Relaxed structures from a DFT study of an O vacancy holding one H in amorphous In-Ga-Zn oxide (In:Ga:Zn = 1:3:6)

They can include metastable forms and reference structures, such as a clean host or a free molecule. Learned potentials proposed many of the starting structures, and made any amorphous part.

A periodic cell (Ga21HIn7O83Zn42, charge +1), relaxed in r2SCAN:
154
Lattice="12.4301 0 0 0 12.4301 0 0 0 12.4301" pbc="T T T"
Ga 8.164 9.538 0.144
O 0.535 4.307 0.234
Ga 3.661 8.811 0.338
Zn 5.638 11.487 0.288
Zn 6.251 6.837 0.429
Zn 3.375 1.5 0.472
Zn 5.153 4.077 0.83
O 3.505 5.174 0.864
O 7.524 11.107 0.936
Zn 11.302 3.378 1.005
O 5.072 9.797 1
Zn 11.275 8.601 1.345
Ga 8.85 12.358 1.259
O 4.538 0.242 1.426
Ga 1.937 4.311 1.397
O 9.359 8.98 1.387
O 11.518 6.566 1.477
Zn 9.599 5.928 1.669
O 0.684 9.891 1.699
O 2.514 2.632 1.789
O 2.787 8.156 1.787
O 10.692 12.137 1.842
O 9.668 3.933 2.019
O 5.73 6.317 2.161
Zn 6.057 1.009 2.319
O 7.96 1.133 2.291
O 5.929 3.026 2.257
Zn 7.965 3.122 2.43
Zn 0.127 11.569 2.539
O 12.225 2.796 2.656
In 3.61 6.457 2.741
O 1.735 0.181 2.782
O 1.677 5.397 2.885
Zn 5.222 9.485 2.862
Ga 1.338 1.929 3.117
Zn 0.203 6.823 3.059
Ga 1.915 9.312 3.092
Zn 3.593 12.207 3.138
O 8.472 6.62 3.231
O 11.178 8.318 3.431
In 9.091 8.744 3.468
Zn 10.678 3.317 3.638
Ga 6.483 7.174 3.582
O 3.511 10.316 3.644
Zn 10.307 0.065 3.733
O 7.009 9.015 3.782
O 4.622 7.846 3.994
O 1.577 7.776 4.143
O 5.146 0.752 4.184
In 5.258 3.195 4.235
O 0.715 10.415 4.242
O 7.428 3.743 4.363
O 4.146 4.935 4.409
O 9.767 1.775 4.462
O 9.776 10.756 4.52
O 12.117 0.52 4.582
O 2.225 2.59 4.594
Zn 2.199 4.485 4.564
O 10.529 4.687 5.025
In 8.502 5.469 5.041
Zn 3.921 9.221 5.24
In 11.449 9.428 5.157
O 6.689 6.61 5.345
Zn 8.158 2.3 5.361
Ga 0.882 11.846 5.394
O 9.339 8.295 5.742
Zn 11.032 1.454 5.897
O 0.996 5.147 5.899
Zn 1.456 7.025 5.934
Ga 5.67 0.605 5.974
Zn 4.961 5.92 5.952
Zn 7.255 8.522 5.982
Zn 8.763 11.257 6.063
O 7.548 0.504 6.224
O 5.455 2.433 6.234
O 2.164 0.291 6.314
Ga 11.835 4.414 6.277
Zn 2.023 2.223 6.462
O 12.193 7.984 6.568
O 5.379 8.966 6.567
O 12.298 10.861 6.738
O 3.269 6.501 6.843
O 2.7 9.634 6.781
O 12.243 2.641 6.855
O 10.065 0.173 7.13
O 8.861 2.792 7.131
O 8.642 5.875 7.104
In 10.341 7.147 7.238
O 7.781 10.142 7.294
Zn 3.082 11.47 7.399
O 5.04 12.02 7.387
O 3.094 3.467 7.544
Zn 0.923 9.337 7.529
O 5.605 4.999 7.632
Zn 3.966 8.171 7.626
Ga 8.56 1.124 7.781
Ga 4.974 3.295 7.794
O 11.14 5.147 7.864
Zn 5.91 10.281 7.899
Ga 11.347 11.67 8.137
Zn 9.222 4.306 8.181
Ga 2.837 5.219 8.189
Zn 7.048 6.037 8.402
Ga 11.905 2.255 8.689
O 1.312 6.212 8.688
O 12.419 0.511 8.959
In 8.581 9.277 9.019
O 10.461 10.392 8.995
O 6.874 7.854 9.054
H 10.409 2.549 9.193
O 10.004 7.759 9.238
O 5.195 2.179 9.295
Ga 12.346 5.195 9.317
O 3.027 11.838 9.346
Zn 4.876 0.105 9.422
O 3.428 8.187 9.401
O 0.753 9.087 9.394
O 8.253 1.017 9.519
O 0.567 3.479 9.5
O 8.314 5.095 9.701
O 5.41 10.124 9.809
O 3.521 4.844 9.876
Ga 1.74 7.63 9.9
Zn 3.39 10.045 10
Zn 11.358 9.089 10.11
Zn 1.487 0.143 10.316
Zn 3.507 3.027 10.416
Ga 5.891 8.447 10.52
Zn 9.66 6.411 10.629
O 11.489 5.873 10.71
Zn 7.973 11.973 10.723
O 8.441 10.173 10.848
Ga 6.192 2.034 10.972
Zn 9.452 1.999 10.956
O 6.049 0.162 11.064
O 2.241 1.751 11.209
Zn 0.647 2.858 11.376
Ga 7.718 4.691 11.434
O 7.756 2.838 11.521
Zn 3.555 5.964 11.454
O 1.795 6.922 11.553
O 4.628 7.623 11.697
O 0.412 11.785 11.734
O 11.244 2.217 11.841
O 2.597 9.919 11.767
O 6.041 5.159 11.893
O 7.141 8.193 11.908
O 11.881 8.911 11.925
O 9.363 0.29 11.96
O 4.747 2.618 11.955
Zn 11.31 0.269 12.319
O 8.893 5.809 12.295
Zn 0.115 6.294 12.279
Ga 0.835 10.077 12.268

A periodic cell (Ga21HIn7O83Zn42, charge +1), relaxed in HSE06:
154
Lattice="12.4301 0 0 0 12.4301 0 0 0 12.4301" pbc="T T T"
Ga 8.158 9.539 0.147
O 0.545 4.305 0.241
Ga 3.665 8.812 0.337
Zn 5.636 11.493 0.299
Zn 6.239 6.829 0.417
Zn 3.379 1.506 0.471
Zn 5.161 4.065 0.824
O 3.518 5.171 0.86
O 7.526 11.114 0.92
Zn 11.315 3.363 1.01
O 5.066 9.799 1.003
Zn 11.255 8.605 1.338
Ga 8.851 12.355 1.256
O 4.545 0.249 1.433
Ga 1.952 4.319 1.392
O 9.341 8.988 1.399
O 11.522 6.578 1.473
Zn 9.602 5.921 1.66
O 0.702 9.902 1.71
O 2.511 2.638 1.783
O 2.806 8.156 1.792
O 10.683 12.13 1.849
O 9.675 3.93 2.014
O 5.728 6.338 2.163
O 7.961 1.123 2.288
O 5.938 3.034 2.276
Zn 6.052 1.018 2.355
Zn 7.982 3.103 2.436
Zn 0.136 11.57 2.563
O 12.224 2.787 2.661
In 3.625 6.459 2.732
O 1.738 0.192 2.795
O 1.705 5.407 2.873
Zn 5.209 9.469 2.861
Zn 0.21 6.829 3.048
Ga 1.344 1.937 3.109
Ga 1.921 9.31 3.092
Zn 3.595 12.205 3.139
O 8.473 6.618 3.232
O 11.166 8.33 3.425
In 9.088 8.734 3.472
Zn 10.673 3.314 3.635
Ga 6.486 7.173 3.585
O 3.51 10.312 3.648
Zn 10.29 0.052 3.738
O 7.013 9.005 3.787
O 4.619 7.839 3.999
O 1.566 7.783 4.138
O 5.154 0.746 4.198
In 5.311 3.233 4.248
O 0.716 10.408 4.258
O 7.453 3.748 4.372
O 4.16 4.929 4.408
O 9.768 1.772 4.463
O 9.771 10.742 4.534
O 12.097 0.487 4.585
O 2.192 2.597 4.597
Zn 2.209 4.487 4.554
O 10.519 4.678 5.027
In 8.511 5.485 5.036
In 11.448 9.424 5.144
Zn 3.919 9.221 5.244
O 6.692 6.601 5.338
Zn 8.178 2.308 5.382
Ga 0.866 11.835 5.409
O 9.34 8.28 5.732
Zn 11.033 1.441 5.894
O 0.979 5.149 5.868
Zn 1.441 7.02 5.925
Ga 5.68 0.613 5.977
Zn 4.956 5.931 5.952
Zn 7.248 8.517 5.974
Zn 8.761 11.257 6.077
O 7.55 0.505 6.239
O 5.467 2.443 6.228
O 2.139 0.288 6.325
Ga 11.831 4.416 6.27
Zn 2.023 2.222 6.457
O 12.178 7.989 6.555
O 5.37 8.956 6.573
O 12.28 10.856 6.746
O 3.262 6.501 6.845
O 2.693 9.639 6.787
O 12.225 2.647 6.853
O 10.063 0.175 7.138
O 8.649 5.881 7.092
O 8.852 2.789 7.151
In 10.336 7.157 7.232
O 7.786 10.124 7.299
Zn 3.083 11.479 7.4
O 5.043 12.022 7.379
O 3.1 3.471 7.544
Zn 0.908 9.338 7.525
O 5.599 5.003 7.635
Zn 3.941 8.176 7.63
Ga 8.564 1.123 7.79
Ga 4.976 3.3 7.788
O 11.144 5.162 7.85
Zn 5.912 10.276 7.889
Ga 11.338 11.67 8.144
Zn 9.23 4.319 8.168
Ga 2.851 5.223 8.194
Zn 7.052 6.039 8.401
Ga 11.899 2.253 8.681
O 1.319 6.201 8.69
O 12.406 0.514 8.96
In 8.582 9.278 9.024
O 10.448 10.406 9.009
O 6.888 7.854 9.068
H 10.398 2.547 9.176
O 10.001 7.768 9.219
O 5.199 2.185 9.286
Ga 12.346 5.196 9.301
O 3.029 11.833 9.348
Zn 4.874 0.105 9.415
O 3.409 8.189 9.403
O 0.737 9.068 9.385
O 8.256 1.001 9.52
O 0.544 3.479 9.496
O 8.317 5.095 9.695
O 5.407 10.113 9.799
O 3.521 4.845 9.877
Ga 1.729 7.626 9.898
Zn 3.393 10.041 10.012
Zn 11.356 9.099 10.112
Zn 1.488 0.15 10.318
Zn 3.524 3.023 10.412
Ga 5.903 8.454 10.523
Zn 9.665 6.401 10.608
O 11.498 5.886 10.689
Zn 7.973 11.967 10.737
O 8.427 10.16 10.847
Ga 6.199 2.027 10.961
Zn 9.452 1.985 10.959
O 6.045 0.162 11.056
O 2.243 1.761 11.205
Zn 0.644 2.865 11.37
Ga 7.729 4.689 11.426
O 7.757 2.84 11.498
Zn 3.546 5.975 11.451
O 1.786 6.92 11.548
O 4.628 7.631 11.688
O 0.422 11.791 11.745
O 11.248 2.21 11.844
O 2.592 9.909 11.773
O 4.761 2.61 11.95
O 6.061 5.148 11.901
O 7.129 8.203 11.922
O 11.874 8.945 11.934
O 9.368 0.284 11.965
Zn 11.313 0.265 12.33
O 8.902 5.803 12.282
Zn 0.11 6.278 12.271
Ga 0.838 10.087 12.283

A periodic cell (Ga21In7O84Zn42), relaxed in r2SCAN:
154
Lattice="12.4301 0 0 0 12.4301 0 0 0 12.4301" pbc="T T T"
Ga 8.177 9.532 0.146
O 0.584 4.343 0.253
Zn 5.625 11.45 0.299
Zn 3.468 1.506 0.413
Zn 6.281 6.845 0.432
Ga 3.673 8.798 0.359
Zn 5.197 4.023 0.769
O 3.562 5.16 0.866
O 7.547 11.108 0.919
O 5.094 9.762 1.037
Zn 11.394 3.447 1.119
Ga 8.846 12.388 1.201
O 4.52 0.213 1.414
Ga 1.995 4.319 1.399
Zn 11.265 8.592 1.37
O 9.338 8.928 1.403
O 11.521 6.55 1.507
O 2.533 2.611 1.739
Zn 9.584 5.914 1.707
O 0.695 9.913 1.723
O 2.787 8.143 1.802
O 10.661 12.13 1.846
O 9.687 3.923 2.059
O 7.95 1.141 2.244
O 5.758 6.354 2.167
Zn 6.041 1.003 2.304
O 5.914 3.019 2.251
Zn 7.965 3.113 2.489
Zn 0.087 11.565 2.6
In 3.648 6.452 2.746
O 1.696 0.182 2.845
O 12.295 2.885 2.778
O 1.716 5.402 2.88
Zn 5.226 9.461 2.9
Ga 1.398 1.953 3.112
Zn 0.215 6.818 3.075
Ga 1.906 9.302 3.114
Zn 3.562 12.194 3.115
O 8.479 6.59 3.285
O 11.185 8.34 3.438
In 9.095 8.728 3.499
Ga 6.513 7.157 3.613
Zn 10.213 0.048 3.748
Zn 10.665 3.299 3.693
O 3.499 10.303 3.654
O 7.019 9 3.814
O 4.629 7.835 4.023
O 5.027 0.778 4.109
In 5.181 3.147 4.211
O 1.575 7.763 4.161
O 0.701 10.392 4.276
O 7.397 3.689 4.378
O 4.153 4.946 4.407
O 9.735 1.779 4.482
O 12.049 0.471 4.597
O 2.334 2.604 4.574
Zn 2.201 4.506 4.574
O 9.752 10.752 4.575
O 10.521 4.687 5.061
In 8.468 5.381 5.096
In 11.407 9.431 5.199
Zn 3.908 9.214 5.256
Zn 8.056 2.168 5.396
O 6.697 6.599 5.38
Ga 0.853 11.842 5.402
O 7.438 0.376 5.825
O 9.375 8.284 5.756
Ga 5.631 0.544 5.884
Zn 10.995 1.428 5.906
O 0.983 5.145 5.892
Zn 4.955 5.915 5.957
Zn 1.446 7.028 5.962
Zn 7.271 8.516 6.006
Zn 8.673 11.362 6.092
O 5.365 2.373 6.191
O 2.134 0.289 6.32
Ga 11.832 4.406 6.3
Zn 2.104 2.212 6.439
O 12.194 7.984 6.594
O 5.37 8.954 6.571
O 2.677 9.624 6.793
O 12.269 10.871 6.76
O 12.195 2.629 6.871
O 3.262 6.501 6.857
O 8.546 2.869 7.136
O 8.658 5.855 7.135
O 10.003 0.263 7.243
In 10.339 7.131 7.259
O 7.79 10.101 7.29
O 5.006 11.988 7.335
Zn 3.065 11.464 7.403
O 3.088 3.476 7.544
O 5.584 4.979 7.633
Zn 3.966 8.175 7.639
Zn 0.902 9.347 7.555
Ga 4.985 3.257 7.749
O 11.158 5.151 7.888
Zn 5.926 10.299 7.869
Ga 8.856 1.444 8.202
Zn 9.267 4.268 8.246
Ga 2.859 5.218 8.211
Ga 11.323 11.686 8.154
Zn 7.055 6.004 8.392
Ga 11.924 2.225 8.707
O 1.316 6.192 8.717
O 0.01 0.489 8.979
O 6.878 7.83 9.045
In 8.575 9.277 9.034
O 10.462 10.392 9.006
O 10.158 2.436 9.246
O 5.132 2.161 9.256
O 10.006 7.764 9.26
O 3.047 11.821 9.347
Zn 4.941 0.065 9.377
O 7.64 0.863 9.368
Ga 12.34 5.191 9.353
O 3.425 8.178 9.414
O 0.746 9.075 9.419
O 0.511 3.464 9.562
O 8.307 5.134 9.723
O 5.42 10.096 9.781
O 3.515 4.842 9.901
Ga 1.739 7.62 9.915
Zn 3.409 10.04 10.016
Zn 11.351 9.093 10.137
Zn 1.522 0.136 10.326
Zn 3.6 3.004 10.397
Ga 5.892 8.425 10.501
O 11.496 5.907 10.737
Zn 9.65 6.413 10.652
Zn 7.961 11.974 10.712
Ga 6.313 1.924 10.819
O 8.498 10.186 10.867
O 5.978 0.085 11.118
O 2.291 1.752 11.196
Zn 9.623 2.176 11.156
Zn 0.715 2.853 11.432
Ga 7.717 4.68 11.431
O 7.808 2.829 11.47
Zn 3.572 5.965 11.465
O 1.812 6.937 11.58
O 4.641 7.624 11.705
O 0.431 11.768 11.732
O 2.617 9.914 11.789
O 9.383 0.346 11.897
O 4.877 2.573 11.888
O 6.052 5.179 11.889
O 7.158 8.195 11.883
O 11.381 2.198 12.044
O 11.886 8.913 11.958
O 8.897 5.782 12.325
Zn 0.128 6.313 12.305
Ga 0.853 10.072 12.292
Zn 11.344 0.245 12.364

A periodic cell (Ga21HIn7O83Zn42, net moment 1 μB), relaxed in r2SCAN:
154
Lattice="12.4301 0 0 0 12.4301 0 0 0 12.4301" pbc="T T T"
O 0.528 4.314 0.24
Ga 8.179 9.551 0.152
Zn 3.313 1.49 0.44
Zn 6.241 6.873 0.447
Ga 3.638 8.821 0.358
Zn 5.605 11.478 0.354
Zn 5.11 4.138 0.892
O 3.465 5.227 0.902
O 7.542 11.137 0.917
O 5.054 9.789 1.049
Ga 8.803 0.036 1.15
Zn 11.356 3.429 1.15
O 4.437 0.237 1.433
Ga 1.918 4.336 1.405
Zn 11.252 8.567 1.356
O 9.335 8.934 1.401
O 11.491 6.53 1.483
Zn 9.563 5.897 1.691
O 0.653 9.934 1.696
O 2.475 2.638 1.766
O 2.737 8.169 1.794
O 10.615 12.192 1.794
O 9.643 3.914 2.081
O 7.875 1.201 2.184
O 5.679 6.35 2.168
Zn 5.973 1.054 2.271
O 5.829 3.052 2.307
Zn 7.896 3.155 2.526
Zn 0.054 11.588 2.548
O 12.279 2.902 2.84
In 3.555 6.487 2.786
O 1.65 0.205 2.913
O 1.641 5.384 2.916
Zn 5.181 9.477 2.91
Zn 0.16 6.792 3.089
Ga 1.853 9.309 3.104
Ga 1.394 1.986 3.16
O 8.414 6.596 3.24
Zn 3.525 12.192 3.151
O 11.169 8.287 3.43
In 9.067 8.7 3.475
Ga 6.452 7.168 3.597
Zn 10.207 0.051 3.71
Zn 10.616 3.278 3.711
O 3.448 10.308 3.657
O 6.987 9.009 3.802
O 4.591 7.862 4.022
O 5.057 0.75 4.12
In 5.022 3.131 4.243
O 1.561 7.761 4.162
O 0.633 10.39 4.233
O 7.32 3.75 4.404
O 4.099 4.99 4.433
O 9.634 1.761 4.467
O 9.739 10.71 4.48
O 11.978 0.483 4.628
O 2.508 2.618 4.555
Zn 2.153 4.517 4.629
O 10.457 4.728 5.007
In 8.438 5.452 5.077
In 11.395 9.39 5.182
Zn 3.854 9.23 5.268
Zn 8.04 2.315 5.418
O 6.66 6.631 5.374
Ga 0.825 11.842 5.354
O 9.351 8.222 5.719
Ga 5.603 0.531 5.885
Zn 10.844 1.37 5.944
O 0.921 5.15 5.917
O 7.466 0.411 6.006
Zn 4.935 5.923 5.977
Zn 1.407 7.037 5.98
Zn 7.204 8.507 5.984
Zn 8.696 11.204 6.002
O 2.264 0.185 6.134
O 5.306 2.348 6.24
Ga 11.733 4.446 6.279
Zn 2.421 2.097 6.417
O 12.149 7.981 6.611
O 5.32 8.975 6.58
O 12.249 10.893 6.736
O 11.882 2.686 6.818
O 2.622 9.608 6.802
O 3.24 6.52 6.866
O 8.632 5.744 7.147
O 9.898 0.13 7.185
O 7.786 10.026 7.223
O 8.416 2.682 7.312
In 10.271 7.108 7.282
O 4.986 11.945 7.279
Zn 3.055 11.442 7.426
O 3.177 3.528 7.545
O 5.618 5.013 7.633
Zn 0.843 9.367 7.563
Ga 8.261 0.931 7.745
Zn 3.923 8.2 7.653
Ga 5.055 3.297 7.824
O 11.09 5.166 7.886
Zn 5.945 10.297 7.883
Ga 11.289 11.716 8.139
Ga 0.527 2.114 8.222
Ga 2.857 5.252 8.225
Zn 9.203 4.116 8.341
Zn 7.071 6.055 8.396
O 1.295 6.194 8.721
O 7.328 0.091 8.989
O 0.006 0.492 8.954
In 8.557 9.342 9.05
O 10.464 10.391 8.987
O 6.859 7.88 9.053
Zn 5.184 0.067 9.325
Ga 12.306 5.151 9.3
O 9.95 7.775 9.266
O 3.118 11.874 9.343
O 5.181 2.213 9.35
O 3.407 8.217 9.434
O 0.719 9.088 9.427
H 9.884 2.797 9.515
O 0.52 3.44 9.494
O 8.247 5.152 9.735
O 5.439 10.145 9.819
O 3.51 4.862 9.912
Ga 1.716 7.634 9.912
Zn 3.425 10.089 10.022
Zn 11.318 9.081 10.126
Zn 1.531 0.082 10.316
Zn 3.464 3.021 10.395
Ga 5.877 8.453 10.52
Zn 9.633 6.386 10.636
O 11.473 5.855 10.703
Zn 7.89 12.005 10.751
O 8.532 10.213 10.898
Zn 9.591 2.232 11.008
Ga 6.08 2.062 11.086
O 5.997 0.213 11.245
O 2.193 1.746 11.189
Zn 0.572 2.836 11.362
Ga 7.666 4.687 11.438
O 7.701 2.824 11.457
Zn 3.534 5.985 11.481
O 1.775 6.949 11.576
O 4.616 7.644 11.715
O 0.38 11.759 11.7
O 9.314 0.428 11.821
O 2.589 9.941 11.782
O 6.01 5.18 11.943
O 7.129 8.224 11.912
O 11.859 8.889 11.943
O 4.644 2.697 12.012
O 11.286 2.214 12.059
Zn 11.288 0.264 12.283
O 8.873 5.768 12.316
Zn 0.089 6.288 12.271
Ga 0.813 10.062 12.262

A periodic cell (Ga21HIn7O83Zn42, net moment 1 μB), relaxed in HSE06:
154
Lattice="12.4301 0 0 0 12.4301 0 0 0 12.4301" pbc="T T T"
O 0.536 4.312 0.248
Ga 8.168 9.552 0.156
Zn 3.315 1.497 0.447
Zn 6.228 6.86 0.435
Ga 3.642 8.821 0.358
Zn 5.602 11.486 0.363
Zn 5.112 4.124 0.881
O 3.475 5.223 0.899
O 7.541 11.142 0.904
O 5.048 9.791 1.049
Ga 8.803 0.033 1.14
Zn 11.368 3.406 1.151
Zn 11.229 8.571 1.345
O 4.448 0.246 1.443
Ga 1.929 4.34 1.406
O 9.316 8.943 1.412
O 11.495 6.544 1.479
Zn 9.567 5.894 1.681
O 0.672 9.943 1.71
O 2.467 2.642 1.766
O 2.759 8.172 1.804
O 10.603 12.182 1.794
O 9.652 3.916 2.074
O 7.878 1.191 2.178
O 5.676 6.373 2.172
Zn 5.971 1.069 2.299
O 5.852 3.068 2.315
Zn 7.921 3.138 2.517
Zn 0.068 11.589 2.572
O 12.271 2.89 2.837
In 3.571 6.487 2.777
O 1.657 0.215 2.903
O 1.667 5.397 2.907
Zn 5.166 9.463 2.906
Zn 0.168 6.802 3.078
Ga 1.863 9.312 3.107
Ga 1.389 1.988 3.158
O 8.414 6.596 3.242
Zn 3.528 12.202 3.159
O 11.154 8.297 3.424
In 9.063 8.695 3.478
Ga 6.455 7.169 3.601
Zn 10.192 0.038 3.706
Zn 10.614 3.284 3.707
O 3.452 10.311 3.664
O 6.989 9.001 3.807
O 4.587 7.855 4.028
O 5.064 0.774 4.137
O 1.548 7.77 4.157
O 0.638 10.383 4.249
In 5.127 3.181 4.263
O 7.35 3.752 4.41
O 4.118 4.975 4.434
O 9.642 1.758 4.461
O 9.734 10.697 4.491
O 11.967 0.449 4.621
O 2.441 2.618 4.569
Zn 2.165 4.513 4.615
O 10.447 4.723 5.01
In 8.448 5.471 5.075
In 11.394 9.384 5.166
Zn 3.853 9.231 5.273
Zn 8.07 2.317 5.432
O 6.661 6.623 5.367
Ga 0.81 11.828 5.375
O 9.351 8.21 5.714
Ga 5.614 0.55 5.892
Zn 10.852 1.358 5.934
O 0.906 5.152 5.883
O 7.471 0.412 6.015
Zn 4.929 5.931 5.982
Zn 1.393 7.028 5.968
Zn 7.195 8.505 5.978
Zn 8.695 11.201 6.014
O 2.236 0.18 6.151
O 5.344 2.371 6.242
Ga 11.731 4.448 6.271
Zn 2.399 2.1 6.413
O 12.135 7.985 6.595
O 5.312 8.967 6.59
O 12.228 10.886 6.744
O 11.867 2.69 6.813
O 2.618 9.61 6.809
O 3.233 6.516 6.87
O 8.638 5.753 7.137
O 9.899 0.129 7.187
O 7.79 10.014 7.232
O 8.426 2.674 7.32
In 10.268 7.115 7.276
O 4.99 11.954 7.271
Zn 3.058 11.45 7.425
O 3.181 3.525 7.552
O 5.612 5.019 7.642
Zn 0.831 9.363 7.555
Ga 8.268 0.93 7.749
Zn 3.9 8.2 7.657
Ga 5.052 3.305 7.824
O 11.096 5.182 7.871
Zn 5.945 10.298 7.874
Ga 11.277 11.712 8.146
Ga 0.485 2.118 8.234
Ga 2.865 5.248 8.229
Zn 9.205 4.12 8.329
Zn 7.076 6.054 8.398
O 1.301 6.182 8.723
O 7.332 0.104 8.993
O 12.421 0.49 8.954
O 10.446 10.407 9.009
O 6.874 7.877 9.069
In 8.559 9.335 9.051
O 9.95 7.782 9.247
Zn 5.179 0.066 9.326
O 5.186 2.22 9.347
Ga 12.303 5.157 9.288
O 3.116 11.863 9.345
O 3.388 8.215 9.436
O 0.703 9.066 9.413
H 9.9 2.772 9.498
O 0.487 3.444 9.497
O 8.254 5.146 9.73
O 5.434 10.133 9.809
O 3.504 4.86 9.916
Ga 1.705 7.629 9.909
Zn 3.425 10.082 10.033
Zn 11.318 9.091 10.129
Zn 1.532 0.091 10.317
Zn 3.479 3.014 10.392
Ga 5.889 8.458 10.524
Zn 9.636 6.379 10.619
O 11.477 5.869 10.687
Zn 7.887 11.991 10.749
O 8.508 10.194 10.894
Zn 9.595 2.222 11.006
Ga 6.088 2.055 11.075
O 5.994 0.212 11.238
O 2.193 1.755 11.187
Zn 0.571 2.841 11.363
O 7.703 2.824 11.441
Ga 7.677 4.682 11.431
Zn 3.521 5.995 11.478
O 1.765 6.948 11.571
O 4.614 7.65 11.705
O 0.391 11.766 11.712
O 9.313 0.419 11.816
O 2.584 9.93 11.789
O 6.029 5.167 11.948
O 7.113 8.231 11.928
O 4.657 2.683 12.008
O 11.852 8.926 11.952
O 11.289 2.206 12.057
Zn 11.286 0.258 12.29
O 8.877 5.764 12.305
Zn 0.084 6.271 12.266
Ga 0.816 10.074 12.28

A periodic cell (Ga21HIn7O83Zn42, charge -1), relaxed in r2SCAN:
154
Lattice="12.4301 0 0 0 12.4301 0 0 0 12.4301" pbc="T T T"
Ga 8.18 9.564 0.142
O 0.549 4.293 0.25
Zn 6.259 6.871 0.441
Ga 3.628 8.787 0.357
Zn 5.585 11.478 0.358
Zn 3.291 1.49 0.454
Zn 5.127 4.114 0.934
O 3.471 5.205 0.927
O 7.534 11.148 0.91
O 5.037 9.779 1.042
Ga 8.803 0.044 1.161
Zn 11.365 3.418 1.155
Zn 11.259 8.556 1.342
O 4.418 0.228 1.443
Ga 1.92 4.319 1.436
O 9.352 8.979 1.39
O 11.501 6.526 1.478
Zn 9.57 5.888 1.684
O 0.654 9.894 1.673
O 2.516 2.641 1.841
O 2.736 8.136 1.802
O 10.617 12.207 1.809
O 9.661 3.912 2.064
O 7.851 1.222 2.157
O 5.685 6.362 2.165
Zn 5.953 1.056 2.277
O 5.765 3.038 2.402
Zn 0.046 11.553 2.495
Zn 7.902 3.151 2.585
O 1.62 0.202 2.812
In 3.564 6.462 2.804
O 12.27 2.911 2.859
O 1.626 5.374 2.943
Zn 5.162 9.46 2.901
Zn 0.133 6.771 3.114
Ga 1.835 9.28 3.1
Ga 1.357 1.96 3.178
O 8.427 6.643 3.205
Zn 3.477 12.16 3.17
O 11.168 8.293 3.42
In 9.072 8.734 3.461
Ga 6.467 7.172 3.59
O 3.42 10.274 3.64
Zn 10.271 0.091 3.738
Zn 10.592 3.313 3.732
O 6.985 9.025 3.791
O 4.593 7.855 4.028
O 5.014 0.695 4.118
In 4.705 2.983 4.218
O 1.525 7.76 4.188
O 0.604 10.418 4.199
O 7.488 3.826 4.379
O 4.061 4.968 4.432
O 9.628 1.776 4.484
O 9.777 10.732 4.48
O 2.485 2.592 4.592
O 12.043 0.569 4.682
Zn 2.11 4.516 4.673
O 10.544 4.844 4.952
In 8.504 5.519 5.059
In 11.412 9.391 5.175
Zn 3.841 9.224 5.269
O 6.678 6.646 5.366
Ga 0.858 11.844 5.357
Zn 8 2.366 5.452
O 9.359 8.22 5.7
O 2.439 0.081 5.922
Ga 5.608 0.521 5.877
O 7.47 0.391 5.986
Zn 10.849 1.403 5.966
O 0.914 5.118 5.992
Zn 4.967 5.862 5.96
Zn 1.412 7.019 6.018
Zn 7.189 8.517 5.974
Zn 8.715 11.204 6.002
O 5.411 2.36 6.172
Ga 11.689 4.466 6.326
Zn 2.221 2.031 6.494
O 12.16 8.009 6.618
O 5.322 9.007 6.575
O 12.285 10.93 6.748
O 2.629 9.586 6.814
O 3.27 6.514 6.854
O 11.444 2.8 7.059
O 8.671 5.739 7.14
O 9.881 0.115 7.18
O 7.798 10.012 7.215
In 10.275 7.15 7.295
O 5.005 11.963 7.299
O 8.279 2.68 7.373
Zn 3.066 11.458 7.386
O 3.28 3.556 7.463
O 5.675 5.016 7.625
Zn 3.942 8.186 7.643
Zn 0.851 9.389 7.579
Ga 8.242 0.91 7.736
Ga 5.114 3.288 7.773
O 11.116 5.281 7.917
Zn 5.962 10.312 7.889
Ga 0.487 2.128 8.104
Ga 2.899 5.216 8.206
Ga 11.285 11.739 8.153
Zn 9.239 4.083 8.322
Zn 7.115 6.054 8.386
O 1.353 6.193 8.723
O 10.488 10.346 8.928
O 7.335 0.032 8.981
O 12.343 0.54 9.014
O 6.86 7.879 9.054
In 8.554 9.352 9.058
Zn 5.183 0.078 9.317
O 5.198 2.213 9.337
Ga 12.351 5.155 9.3
O 9.936 7.778 9.286
O 3.083 11.875 9.311
O 3.455 8.224 9.44
O 0.749 9.07 9.439
H 9.872 2.812 9.534
O 0.529 3.44 9.466
O 8.272 5.14 9.732
O 5.442 10.152 9.825
O 3.525 4.843 9.918
Ga 1.766 7.622 9.913
Zn 3.419 10.109 10.008
Zn 11.33 9.058 10.105
Zn 1.48 0.123 10.263
Zn 3.463 2.998 10.379
Ga 5.853 8.445 10.508
Zn 9.668 6.356 10.626
O 11.517 5.872 10.707
Zn 7.883 12.014 10.764
O 8.568 10.232 10.9
Zn 9.596 2.233 11.014
Ga 6.072 2.069 11.085
O 5.989 0.216 11.243
O 2.192 1.741 11.201
Zn 0.558 2.847 11.314
Ga 7.677 4.681 11.431
O 7.699 2.817 11.459
Zn 3.549 5.943 11.498
O 1.808 6.946 11.587
O 4.623 7.615 11.723
O 0.389 11.754 11.703
O 9.318 0.429 11.831
O 2.597 9.917 11.774
O 7.12 8.244 11.905
O 11.858 8.884 11.927
O 4.641 2.692 12.026
O 6.027 5.155 11.98
O 11.295 2.211 12.06
Ga 0.818 10.049 12.235
Zn 11.293 0.261 12.263
O 8.878 5.772 12.308
Zn 0.122 6.277 12.281
